Relaxed surfaces of Zr3PdGa3 (Cmcm)

Miller indices refer to the conventional cell with roughly a = 4.0 Å, b = 9.9 Å, c = 13.2 Å. A slab's termination, or an adsorbate's site, needn't be the most stable one. Unless it was free, the lattice is the bulk crystal's, which may come from another functional.

A (112) slab (48 Ga, 16 Pd and 48 Zr atoms), relaxed in r2SCAN:
112
Lattice="10.9094 0 0 2.6113 15.1075 0 0 0 27.5115" pbc="T T F"
Pd 11.298 5.827 7.733
Pd 12.199 13.523 7.766
Ga 10.546 11.486 8.043
Zr 2.867 3.966 8.185
Zr 8.448 4.039 8.157
Ga 1.555 1.376 8.263
Ga 6.991 1.473 8.292
Ga 5.034 11.368 8.329
Ga 11.111 3.46 8.517
Ga 5.723 3.686 8.46
Zr 9.646 1.109 9.121
Zr 4.22 1.308 9.132
Ga 3.994 6.385 9.152
Ga 9.346 6.459 9.171
Zr 5.36 8.787 9.188
Zr 10.782 8.922 9.201
Zr 2.31 11.17 9.157
Zr 9.72 13.964 9.218
Zr 7.957 11.165 9.26
Zr 4.14 13.935 9.294
Ga 2.523 8.375 9.677
Ga 7.98 8.418 9.771
Ga 6.957 13.72 9.772
Zr 1.212 5.826 10.218
Zr 6.669 5.833 10.17
Ga 12.368 13.616 10.214
Pd 4.241 4.233 10.521
Pd 9.662 4.236 10.538
Pd 10.814 11.754 10.698
Pd 5.532 11.884 10.779
Zr 1.592 2.533 10.935
Zr 7.025 2.56 10.936
Ga 3.901 9.986 11.178
Ga 5.733 0.066 11.377
Ga 9.326 9.9 11.399
Ga 0.307 0.071 11.465
Ga 4.328 2.102 11.836
Ga 9.774 2.089 11.806
Zr 9.589 7.133 12.02
Zr 4.094 7.21 12.017
Zr 6.614 9.49 12.164
Zr 12.161 9.462 12.157
Zr 5.54 14.718 12.243
Zr 2.912 12.453 12.322
Zr 8.286 12.514 12.281
Zr 10.933 14.77 12.31
Ga 2.715 4.711 12.454
Ga 8.149 4.725 12.484
Ga 1.256 6.727 12.916
Ga 6.686 6.735 12.863
Ga 11.079 12.042 13.164
Ga 5.624 12.03 13.273
Zr 10.914 4.228 13.406
Zr 5.443 4.255 13.432
Pd 8.295 2.574 13.744
Pd 4.117 10.096 13.676
Pd 2.846 2.574 13.767
Pd 9.636 10.159 13.835
Zr 0.228 0.92 14.105
Zr 5.698 0.892 14.079
Ga 8.129 8.225 14.239
Ga 2.674 8.213 14.347
Ga 7.067 13.521 14.648
Ga 12.497 13.528 14.596
Ga 2.992 0.423 15.028
Ga 8.427 0.436 15.058
Zr 2.82 5.485 15.201
Zr 5.466 7.741 15.231
Zr 10.841 7.802 15.189
Zr 8.213 5.537 15.268
Zr 7.139 10.765 15.347
Zr 12.501 10.793 15.354
Zr 9.659 13.045 15.495
Zr 4.164 13.122 15.491
Ga 6.813 3.045 15.676
Ga 1.367 3.058 15.706
Ga 10.835 5.077 16.047
Ga 5.409 5.082 16.135
Ga 4.427 10.355 16.113
Ga 9.852 10.269 16.334
Zr 4.116 2.587 16.576
Zr 9.55 2.614 16.577
Pd 8.221 8.371 16.733
Pd 2.939 8.501 16.813
Pd 1.479 0.911 16.973
Pd 6.901 0.914 16.99
Ga 1.385 6.639 17.297
Zr 7.084 14.422 17.341
Zr 12.541 14.429 17.294
Ga 6.796 6.535 17.739
Ga 5.772 11.837 17.74
Ga 11.229 11.88 17.835
Zr 9.612 6.32 18.218
Zr 4.032 6.291 18.293
Zr 5.796 9.09 18.251
Zr 2.971 11.333 18.311
Zr 8.393 11.468 18.324
Ga 4.407 13.796 18.34
Zr 6.922 3.84 18.38
Zr 1.496 4.039 18.391
Zr 11.443 9.085 18.355
Ga 9.759 13.87 18.359
Ga 10.94 1.688 18.995
Ga 5.419 1.461 19.052
Ga 4.15 3.674 19.22
Ga 9.587 3.772 19.248
Ga 8.719 8.887 19.183
Zr 8.275 1.181 19.327
Zr 2.693 1.109 19.355
Ga 3.206 8.769 19.469
Pd 1.553 6.732 19.746
Pd 13.364 14.428 19.778

A (130) slab (30 Ga, 10 Pd and 30 Zr atoms), relaxed in r2SCAN:
70
Lattice="7.6316 0 0 0 13.3447 0 0 0 26.3116" pbc="T T F"
Ga 4 1.293 7.43
Ga 4 5.379 7.43
Ga 6.211 10.009 7.618
Zr 6.813 1.326 8.136
Zr 6.813 5.346 8.136
Zr 2.053 3.336 8.177
Pd 2.117 6.791 8.21
Zr 1.965 10.009 8.209
Pd 2.117 13.226 8.21
Zr 4.736 7.853 8.449
Zr 4.736 12.164 8.449
Ga 7.6 8.072 8.473
Ga 7.6 11.945 8.473
Ga 4.901 3.336 8.568
Ga 1.283 1.37 10.037
Ga 1.283 5.302 10.037
Ga 3.921 10.009 10.067
Zr 4.105 1.339 10.424
Zr 4.105 5.333 10.424
Zr 6.857 3.336 10.64
Pd 6.915 6.703 10.571
Zr 6.871 10.009 10.578
Pd 6.915 13.314 10.571
Zr 1.963 8.03 10.8
Zr 1.963 11.987 10.8
Ga 2.261 3.336 11.153
Ga 4.887 8.013 11.255
Ga 4.887 12.004 11.255
Ga 6.092 1.317 12.547
Ga 6.092 5.356 12.547
Ga 1.048 10.009 12.652
Zr 1.308 1.329 12.896
Zr 1.308 5.343 12.896
Zr 4.001 10.009 13.121
Pd 4.065 0 13.156
Zr 4.129 3.336 13.19
Pd 4.065 6.672 13.156
Zr 6.821 8.002 13.415
Zr 6.821 12.015 13.415
Ga 7.081 3.336 13.66
Ga 2.037 7.989 13.765
Ga 2.037 12.028 13.765
Ga 3.242 1.341 15.057
Ga 3.242 5.331 15.057
Ga 5.868 10.009 15.158
Zr 6.166 1.358 15.512
Zr 6.166 5.315 15.512
Pd 1.214 0.031 15.74
Zr 1.258 3.336 15.734
Pd 1.214 6.641 15.74
Zr 1.272 10.009 15.672
Zr 4.024 8.011 15.887
Zr 4.024 12.006 15.887
Ga 4.208 3.336 16.244
Ga 6.846 8.043 16.274
Ga 6.846 11.974 16.274
Ga 3.228 10.009 17.744
Ga 0.529 1.4 17.839
Ga 0.529 5.272 17.839
Zr 3.393 1.181 17.863
Zr 3.393 5.491 17.863
Pd 6.013 0.118 18.102
Zr 6.164 3.336 18.102
Pd 6.013 6.554 18.102
Zr 6.076 10.009 18.134
Zr 1.316 7.998 18.176
Zr 1.316 12.019 18.176
Ga 1.918 3.336 18.693
Ga 4.129 7.966 18.881
Ga 4.129 12.051 18.881

A (025) slab (30 Ga, 10 Pd and 30 Zr atoms), relaxed in r2SCAN with the first 23 atoms held:
70
Lattice="3.7741 0 0 1.8871 27.1756 0 0 0 27.0802" pbc="T T F"
Ga 3.774 2.119 11.383
Zr 1.887 22.507 11.549
Zr 3.774 15.751 11.748
Zr 1.887 4.231 11.849
Ga 3.774 9.013 11.905
Ga 1.887 17.855 12.041
Pd 1.887 0.964 12.526
Ga 3.774 11.248 13.012
Ga 1.887 20.091 13.148
Zr 3.774 24.872 13.203
Zr 1.887 13.352 13.304
Zr 3.774 6.597 13.504
Ga 1.887 26.985 13.67
Pd 3.774 21.587 13.783
Ga 1.887 16.188 13.896
Zr 1.887 9.401 14.062
Zr 3.774 2.645 14.262
Zr 3.774 18.301 14.363
Ga 1.887 23.082 14.418
Ga 1.887 4.75 14.554
Pd 3.774 15.034 15.039
Ga 1.887 25.318 15.525
Ga 1.887 6.985 15.661
Pd 3.774 0.19 7.892
Ga 1.887 10.154 7.871
Ga 3.774 18.926 8.263
Zr 1.887 23.852 8.324
Zr 3.774 12.166 8.45
Ga 3.774 25.9 8.488
Zr 1.887 5.851 8.699
Ga 3.774 15.253 8.866
Pd 1.887 20.461 8.895
Zr 3.774 8.513 9.1
Ga 3.774 3.802 9.319
Zr 1.887 17.216 9.316
Ga 3.774 22.07 9.315
Zr 1.887 1.582 9.392
Pd 1.887 13.939 9.816
Ga 3.774 24.335 10.494
Ga 3.774 6.005 10.707
Zr 1.887 10.782 10.68
Zr 1.887 26.417 10.788
Zr 3.774 19.71 11.03
Ga 3.774 12.945 11.179
Pd 1.887 7.536 11.28
Zr 1.887 0.235 15.783
Zr 3.774 11.764 15.785
Zr 1.887 20.632 16.018
Ga 1.887 13.82 16.156
Pd 3.774 8.456 16.297
Ga 1.887 3.038 16.384
Zr 3.774 23.436 16.539
Zr 1.887 16.717 16.782
Zr 3.774 5.207 16.889
Ga 1.887 9.973 16.877
Ga 3.774 18.814 17.078
Pd 3.774 2.046 17.75
Zr 3.774 14.335 18.113
Ga 1.887 12.183 18.268
Ga 3.774 21.042 18.277
Zr 1.887 25.926 18.252
Zr 1.887 7.464 18.478
Ga 1.887 0.717 18.679
Pd 1.887 22.676 18.66
Zr 3.774 10.132 18.882
Ga 3.774 17.087 18.979
Zr 1.887 3.811 19.116
Zr 1.887 19.189 19.234
Ga 3.774 24.209 19.301
Ga 3.774 5.822 19.702

A (132) slab (30 Ga, 10 Pd and 30 Zr atoms), relaxed in r2SCAN:
70
Lattice="7.6316 0 0 -2.0323 14.2725 0 0 0 26.7637" pbc="T T F"
Ga 2.098 5.178 7.573
Zr 0.139 3.128 7.715
Ga 2.906 2.797 7.922
Zr 4.783 4.963 8.276
Ga 6.925 0.565 8.412
Ga 0.778 11.863 8.584
Zr 5.587 12.146 8.638
Pd 0.154 6.195 8.795
Pd 2.896 13.355 8.829
Zr 2.08 0.338 8.989
Ga 4.538 9.568 9.151
Zr 2.785 7.245 9.355
Ga 5.649 7.359 9.474
Zr 4.863 2.117 9.829
Zr -0.094 9.391 9.794
Ga 6.862 4.2 10.041
Ga 0.224 1.946 10.342
Zr 2.063 4.107 10.382
Zr 2.688 11.191 10.648
Pd 4.875 5.371 10.99
Pd -0.086 12.492 11.041
Ga 5.569 10.935 11.099
Ga 1.945 13.925 11.055
Zr 4.848 13.792 11.354
Zr -0.067 6.496 11.615
Ga 1.827 8.66 11.602
Ga 2.825 6.362 12.03
Zr 4.788 8.432 12.111
Zr 2.065 1.317 12.309
Ga 4.066 3.412 12.352
Ga 5.03 1.145 12.749
Zr 6.918 3.255 12.691
Zr -0.039 10.267 13.072
Pd 2.032 4.443 13.382
Ga 2.821 10.106 13.378
Pd 4.832 11.58 13.382
Ga -0.789 13.053 13.385
Zr 2.071 12.892 13.692
Ga -0.966 7.742 14.015
Zr 4.778 5.631 14.072
Ga -0.002 5.474 14.412
Zr 2 7.57 14.455
Zr 6.908 0.455 14.653
Ga 1.24 2.525 14.734
Zr 4.132 2.391 15.149
Ga 2.238 0.227 15.161
Zr 4.816 9.367 15.409
Ga 0.087 9.234 15.709
Pd 2.118 10.667 15.723
Ga 4.095 12.224 15.665
Pd 6.821 3.515 15.774
Zr -0.656 11.968 16.116
Zr 2.002 4.78 16.381
Ga 3.841 6.94 16.421
Ga 4.834 4.686 16.723
Zr -0.798 6.77 16.935
Zr 2.126 13.768 16.969
Ga 6.047 1.528 17.29
Zr 1.279 1.642 17.408
Ga 5.126 13.591 17.612
Zr 1.985 8.549 17.775
Pd -0.863 9.804 17.935
Pd 3.911 2.691 17.969
Zr 4.077 11.013 18.126
Ga 1.254 11.296 18.179
Ga 4.771 8.321 18.351
Zr 6.913 3.923 18.487
Ga 1.159 6.09 18.842
Zr 3.926 5.759 19.049
Ga 1.966 3.708 19.191
